Relaxed structures from a DFT study of TaCp(CO) adsorbed on Al-terminated Al3Ta(110)

They can include metastable forms and reference structures, such as a clean host or a free molecule. Learned potentials proposed many of the starting structures, and made any amorphous part.

A slab (Al66C6H5OTa19), relaxed in rev-vdW-DF2 with the first 48 atoms held:
97
Lattice="10.8783 0 0 -2.7196 12.8247 0 0 0 25" pbc="T T F"
Al 1.36 2.138 6
Al 4.079 2.138 6
Al 6.799 2.138 6
Al 9.518 2.138 6
Al -1.36 6.412 6
Al 1.36 6.412 6
Al 4.079 6.412 6
Al 6.799 6.412 6
Al -1.36 10.687 6
Al 1.36 10.687 6
Al 4.079 10.687 6
Al 6.799 10.687 6
Al 0 0 7.36
Ta 2.72 0 7.36
Al 5.439 0 7.36
Ta 8.159 0 7.36
Ta 0 4.275 7.36
Al 2.72 4.275 7.36
Ta 5.439 4.275 7.36
Al 8.159 4.275 7.36
Al 0 8.55 7.36
Ta 2.72 8.55 7.36
Al 5.439 8.55 7.36
Ta 8.159 8.55 7.36
Al 1.36 2.138 8.72
Al 4.079 2.138 8.72
Al 6.799 2.138 8.72
Al 9.518 2.138 8.72
Al -1.36 6.412 8.72
Al 1.36 6.412 8.72
Al 4.079 6.412 8.72
Al 6.799 6.412 8.72
Al -1.36 10.687 8.72
Al 1.36 10.687 8.72
Al 4.079 10.687 8.72
Al 6.799 10.687 8.72
Ta 0 0 10.079
Al 2.72 0 10.079
Ta 5.439 0 10.079
Al 8.159 0 10.079
Al 0 4.275 10.079
Ta 2.72 4.275 10.079
Al 5.439 4.275 10.079
Ta 8.159 4.275 10.079
Ta 0 8.55 10.079
Al 2.72 8.55 10.079
Ta 5.439 8.55 10.079
Al 8.159 8.55 10.079
Al 1.359 2.144 11.405
Al 4.09 2.148 11.407
Al 6.81 2.141 11.412
Al 9.524 2.135 11.416
Al 1.365 6.404 11.446
Al 4.086 6.421 11.422
Al 6.798 6.412 11.412
Al 9.51 6.395 11.423
Al 1.363 10.693 11.404
Al 6.783 10.679 11.413
Al -1.373 10.7 11.454
Al 4.064 10.677 11.463
Ta 2.726 0.044 12.747
Al -0.043 8.536 12.725
Ta -0.001 4.261 12.773
Ta 5.457 4.275 12.785
Ta 8.139 8.527 12.779
Ta 5.452 12.812 12.804
Ta 2.669 8.591 12.9
Al 5.463 0.007 12.966
Al 2.725 4.279 13.004
Al 8.174 4.274 13.019
Al 5.426 8.552 13.017
Al -2.699 12.806 13.021
Al 1.364 2.142 14.044
Al 4.089 2.148 14.041
Al 9.529 2.131 14.049
Al 6.849 10.678 14.048
Al 6.811 2.128 14.057
Al -1.293 6.443 14.095
Al 4.093 6.381 14.069
Al 6.809 6.402 14.054
Al 1.187 10.924 14.059
Al 1.349 6.341 14.157
Al -1.352 10.593 14.18
Al 4.194 10.692 14.204
C 2.381 9.459 15.01
Ta 0.492 8.684 15.354
O 3.355 10.105 15.715
H 9.169 7.39 17.159
C -0.799 7.976 17.259
C -0.728 9.401 17.306
H -1.574 10.082 17.277
C 0.525 7.458 17.407
H 0.796 6.407 17.453
C 1.414 8.565 17.533
C 0.64 9.762 17.474
H 1.038 10.772 17.534
H 2.494 8.521 17.644

A slab (Al66C6H5OTa19), relaxed in rev-vdW-DF2 with the first 48 atoms held:
97
Lattice="10.8783 0 0 -2.7196 12.8247 0 0 0 25" pbc="T T F"
Al 1.36 2.138 6
Al 4.079 2.138 6
Al 6.799 2.138 6
Al 9.518 2.138 6
Al -1.36 6.412 6
Al 1.36 6.412 6
Al 4.079 6.412 6
Al 6.799 6.412 6
Al -1.36 10.687 6
Al 1.36 10.687 6
Al 4.079 10.687 6
Al 6.799 10.687 6
Al 0 0 7.36
Ta 2.72 0 7.36
Al 5.439 0 7.36
Ta 8.159 0 7.36
Ta 0 4.275 7.36
Al 2.72 4.275 7.36
Ta 5.439 4.275 7.36
Al 8.159 4.275 7.36
Al 0 8.55 7.36
Ta 2.72 8.55 7.36
Al 5.439 8.55 7.36
Ta 8.159 8.55 7.36
Al 1.36 2.138 8.72
Al 4.079 2.138 8.72
Al 6.799 2.138 8.72
Al 9.518 2.138 8.72
Al -1.36 6.412 8.72
Al 1.36 6.412 8.72
Al 4.079 6.412 8.72
Al 6.799 6.412 8.72
Al -1.36 10.687 8.72
Al 1.36 10.687 8.72
Al 4.079 10.687 8.72
Al 6.799 10.687 8.72
Ta 0 0 10.079
Al 2.72 0 10.079
Ta 5.439 0 10.079
Al 8.159 0 10.079
Al 0 4.275 10.079
Ta 2.72 4.275 10.079
Al 5.439 4.275 10.079
Ta 8.159 4.275 10.079
Ta 0 8.55 10.079
Al 2.72 8.55 10.079
Ta 5.439 8.55 10.079
Al 8.159 8.55 10.079
Al 1.347 2.113 11.437
Al 4.091 2.111 11.428
Al 6.799 2.14 11.411
Al 9.502 2.137 11.426
Al -1.334 6.402 11.444
Al 6.817 6.401 11.422
Al -1.37 10.692 11.406
Al 1.355 10.699 11.407
Al 4.077 10.695 11.403
Al 6.79 10.682 11.408
Al 1.359 6.435 11.498
Al 4.084 6.428 11.45
Al 2.771 4.207 12.694
Ta 5.458 4.255 12.785
Ta 2.71 8.585 12.774
Ta 8.142 8.55 12.78
Ta -0.009 12.797 12.779
Ta 5.424 12.82 12.779
Ta 0.037 4.281 12.916
Al -0.025 8.598 12.868
Al 5.426 0.01 13.017
Al 8.168 4.271 13.049
Al 5.423 8.527 13.029
Al 8.144 12.811 13.001
Al 1.354 10.697 14.049
Al 4.077 10.688 14.04
Al 6.783 10.68 14.043
Al 1.385 2.05 14.149
Al 6.79 2.127 14.056
Al 9.501 2.086 14.076
Al 4.021 2.167 14.114
Al 6.772 6.42 14.069
Al 9.433 6.467 14.111
Al -1.379 10.68 14.056
Al 4.08 6.325 14.15
Al 1.55 6.929 14.455
C 0.519 5.193 14.812
Ta 2.346 4.387 15.313
O -0.109 6.39 15.398
H 4.262 2.789 17.208
C 3.457 3.517 17.27
C 3.61 4.931 17.294
H 4.554 5.47 17.265
H 1.624 2.224 17.421
C 2.061 3.217 17.367
C 2.311 5.511 17.425
C 1.358 4.454 17.476
H 2.091 6.572 17.516
H 0.282 4.575 17.572

A slab (Al66C6H5OTa19), relaxed in rev-vdW-DF2 with the first 48 atoms held:
97
Lattice="10.8783 0 0 -2.7196 12.8247 0 0 0 25" pbc="T T F"
Al 1.36 2.138 6
Al 4.079 2.138 6
Al 6.799 2.138 6
Al 9.518 2.138 6
Al -1.36 6.412 6
Al 1.36 6.412 6
Al 4.079 6.412 6
Al 6.799 6.412 6
Al -1.36 10.687 6
Al 1.36 10.687 6
Al 4.079 10.687 6
Al 6.799 10.687 6
Al 0 0 7.36
Ta 2.72 0 7.36
Al 5.439 0 7.36
Ta 8.159 0 7.36
Ta 0 4.275 7.36
Al 2.72 4.275 7.36
Ta 5.439 4.275 7.36
Al 8.159 4.275 7.36
Al 0 8.55 7.36
Ta 2.72 8.55 7.36
Al 5.439 8.55 7.36
Ta 8.159 8.55 7.36
Al 1.36 2.138 8.72
Al 4.079 2.138 8.72
Al 6.799 2.138 8.72
Al 9.518 2.138 8.72
Al -1.36 6.412 8.72
Al 1.36 6.412 8.72
Al 4.079 6.412 8.72
Al 6.799 6.412 8.72
Al -1.36 10.687 8.72
Al 1.36 10.687 8.72
Al 4.079 10.687 8.72
Al 6.799 10.687 8.72
Ta 0 0 10.079
Al 2.72 0 10.079
Ta 5.439 0 10.079
Al 8.159 0 10.079
Al 0 4.275 10.079
Ta 2.72 4.275 10.079
Al 5.439 4.275 10.079
Ta 8.159 4.275 10.079
Ta 0 8.55 10.079
Al 2.72 8.55 10.079
Ta 5.439 8.55 10.079
Al 8.159 8.55 10.079
Al 1.359 2.131 11.45
Al 4.08 2.13 11.403
Al 6.798 2.136 11.401
Al 9.521 2.139 11.429
Al -1.357 6.411 11.428
Al 4.08 6.42 11.402
Al 6.798 6.414 11.402
Al -1.361 10.688 11.416
Al 1.356 10.685 11.418
Al 4.074 10.685 11.416
Al 6.796 10.69 11.412
Al 1.359 6.419 11.45
Ta 0.007 4.275 12.709
Ta 2.71 0.015 12.81
Ta 8.152 0.009 12.788
Ta 5.447 4.274 12.779
Ta 2.71 8.53 12.808
Ta 8.154 8.545 12.792
Al 2.737 4.274 12.89
Al -0.002 0.01 13.005
Al 8.159 4.276 12.996
Al -0.002 8.543 13.006
Al 5.43 8.553 13.004
Al 2.711 12.818 13.005
Al 4.073 2.145 14.042
Al 6.768 2.128 14.035
Al 4.073 6.403 14.041
Al 6.768 6.421 14.037
Al 9.491 2.07 14.13
Al 9.491 6.481 14.132
Al -1.371 10.688 14.059
Al 1.348 10.69 14.062
Al 4.066 10.681 14.053
Al 6.786 10.689 14.052
Al 1.324 2.178 14.171
Al 1.324 6.372 14.169
Ta -0.287 4.275 15.466
C 1.717 4.279 15.951
H 7.616 4.237 16.395
O 2.796 4.283 16.422
C 8.604 4.255 16.852
H 9.056 2.074 17.142
H 8.989 6.451 17.114
C 9.376 3.11 17.212
C 9.342 5.427 17.195
C -0.277 3.572 17.767
C -0.297 5.008 17.756
H 0.48 5.66 18.146
H 0.519 2.95 18.165

A slab (Al66C6H5OTa19), relaxed in rev-vdW-DF2 with the first 48 atoms held:
97
Lattice="10.8783 0 0 -2.7196 12.8247 0 0 0 25" pbc="T T F"
Al 1.36 2.138 6
Al 4.079 2.138 6
Al 6.799 2.138 6
Al 9.518 2.138 6
Al -1.36 6.412 6
Al 1.36 6.412 6
Al 4.079 6.412 6
Al 6.799 6.412 6
Al -1.36 10.687 6
Al 1.36 10.687 6
Al 4.079 10.687 6
Al 6.799 10.687 6
Al 0 0 7.36
Ta 2.72 0 7.36
Al 5.439 0 7.36
Ta 8.159 0 7.36
Ta 0 4.275 7.36
Al 2.72 4.275 7.36
Ta 5.439 4.275 7.36
Al 8.159 4.275 7.36
Al 0 8.55 7.36
Ta 2.72 8.55 7.36
Al 5.439 8.55 7.36
Ta 8.159 8.55 7.36
Al 1.36 2.138 8.72
Al 4.079 2.138 8.72
Al 6.799 2.138 8.72
Al 9.518 2.138 8.72
Al -1.36 6.412 8.72
Al 1.36 6.412 8.72
Al 4.079 6.412 8.72
Al 6.799 6.412 8.72
Al -1.36 10.687 8.72
Al 1.36 10.687 8.72
Al 4.079 10.687 8.72
Al 6.799 10.687 8.72
Ta 0 0 10.079
Al 2.72 0 10.079
Ta 5.439 0 10.079
Al 8.159 0 10.079
Al 0 4.275 10.079
Ta 2.72 4.275 10.079
Al 5.439 4.275 10.079
Ta 8.159 4.275 10.079
Ta 0 8.55 10.079
Al 2.72 8.55 10.079
Ta 5.439 8.55 10.079
Al 8.159 8.55 10.079
Al 1.344 2.129 11.414
Al 6.802 2.143 11.404
Al -1.349 6.416 11.412
Al 1.366 6.409 11.416
Al 4.079 6.419 11.405
Al 6.81 6.422 11.407
Al -1.36 10.687 11.412
Al 1.352 10.67 11.423
Al 4.085 10.679 11.445
Al 6.806 10.695 11.422
Al 9.504 2.127 11.463
Al 4.066 2.15 11.455
Ta 5.447 4.319 12.747
Al 2.677 12.811 12.726
Ta 0.014 4.262 12.804
Ta 2.719 8.535 12.773
Ta 8.177 8.549 12.785
Ta -0.018 12.801 12.78
Ta 8.11 0.04 12.899
Al 10.866 0.001 13.016
Al 2.741 4.255 13.022
Al 8.184 4.281 12.967
Al 0.015 8.548 13.019
Al 5.446 8.553 13.004
Al 1.411 2.128 14.048
Al 1.371 6.406 14.049
Al 4.084 6.417 14.043
Al 6.809 6.423 14.041
Al 6.627 2.373 14.06
Al -1.347 6.403 14.057
Al -1.35 10.676 14.054
Al 1.427 10.717 14.094
Al 6.813 10.655 14.069
Al 4.088 2.042 14.185
Al 9.635 2.141 14.204
Al 4.069 10.616 14.154
C 7.824 0.909 15.007
Ta 5.936 0.131 15.354
O 8.799 1.549 15.715
H 0.975 11.742 17.159
C 4.772 0.876 17.328
H 3.96 1.598 17.317
C 1.913 12.282 17.262
H 3.431 10.635 17.419
C 3.21 11.698 17.39
C 6.157 1.168 17.487
C 4.153 12.759 17.522
H 6.607 2.156 17.555
H 5.232 12.66 17.621

A slab (Al66C6H5OTa19), relaxed in rev-vdW-DF2 with the first 48 atoms held:
97
Lattice="10.8783 0 0 -2.7196 12.8247 0 0 0 25" pbc="T T F"
Al 1.36 2.138 6
Al 4.079 2.138 6
Al 6.799 2.138 6
Al 9.518 2.138 6
Al -1.36 6.412 6
Al 1.36 6.412 6
Al 4.079 6.412 6
Al 6.799 6.412 6
Al -1.36 10.687 6
Al 1.36 10.687 6
Al 4.079 10.687 6
Al 6.799 10.687 6
Al 0 0 7.36
Ta 2.72 0 7.36
Al 5.439 0 7.36
Ta 8.159 0 7.36
Ta 0 4.275 7.36
Al 2.72 4.275 7.36
Ta 5.439 4.275 7.36
Al 8.159 4.275 7.36
Al 0 8.55 7.36
Ta 2.72 8.55 7.36
Al 5.439 8.55 7.36
Ta 8.159 8.55 7.36
Al 1.36 2.138 8.72
Al 4.079 2.138 8.72
Al 6.799 2.138 8.72
Al 9.518 2.138 8.72
Al -1.36 6.412 8.72
Al 1.36 6.412 8.72
Al 4.079 6.412 8.72
Al 6.799 6.412 8.72
Al -1.36 10.687 8.72
Al 1.36 10.687 8.72
Al 4.079 10.687 8.72
Al 6.799 10.687 8.72
Ta 0 0 10.079
Al 2.72 0 10.079
Ta 5.439 0 10.079
Al 8.159 0 10.079
Al 0 4.275 10.079
Ta 2.72 4.275 10.079
Al 5.439 4.275 10.079
Ta 8.159 4.275 10.079
Ta 0 8.55 10.079
Al 2.72 8.55 10.079
Ta 5.439 8.55 10.079
Al 8.159 8.55 10.079
Al 1.361 2.13 11.41
Al 4.087 2.131 11.409
Al 6.808 2.132 11.41
Al 9.525 2.137 11.414
Al 1.359 6.406 11.433
Al 4.076 6.418 11.421
Al 9.51 6.414 11.411
Al -1.363 10.693 11.411
Al 1.358 10.701 11.397
Al 6.798 10.676 11.4
Al 6.789 6.427 11.465
Al 4.087 10.676 11.45
Ta 2.686 8.552 12.704
Ta 2.735 0.004 12.798
Ta 0.007 4.279 12.802
Ta 5.453 4.269 12.767
Ta 8.167 8.556 12.777
Ta 5.463 12.807 12.796
Al 2.708 4.22 12.929
Al -0.006 8.549 12.943
Al 0.021 0.004 12.988
Al 8.169 4.28 13.021
Al 2.737 12.802 13.015
Al 5.425 8.501 13.175
Al 6.816 2.13 14.048
Al -1.312 6.443 14.047
Al 1.387 10.645 14.021
Al -1.326 10.678 14.045
Al 6.857 10.685 14.035
Al 1.373 2.132 14.062
Al 4.115 2.139 14.052
Al 9.532 2.135 14.053
Al 4.096 6.15 14.116
Al 1.403 6.465 14.109
Al 4.148 10.75 14.186
Al 6.875 6.393 14.255
C 5.181 7.487 15.428
Ta 3.374 8.376 15.417
O 6.251 6.961 15.95
H 1.065 10.076 16.769
C 1.892 9.416 17.023
H 0.901 7.404 17.091
C 1.799 8.005 17.215
C 3.229 9.823 17.35
H 3.6 10.844 17.373
C 3.065 7.54 17.668
C 3.945 8.661 17.745
H 3.323 6.511 17.903
H 4.989 8.623 18.046
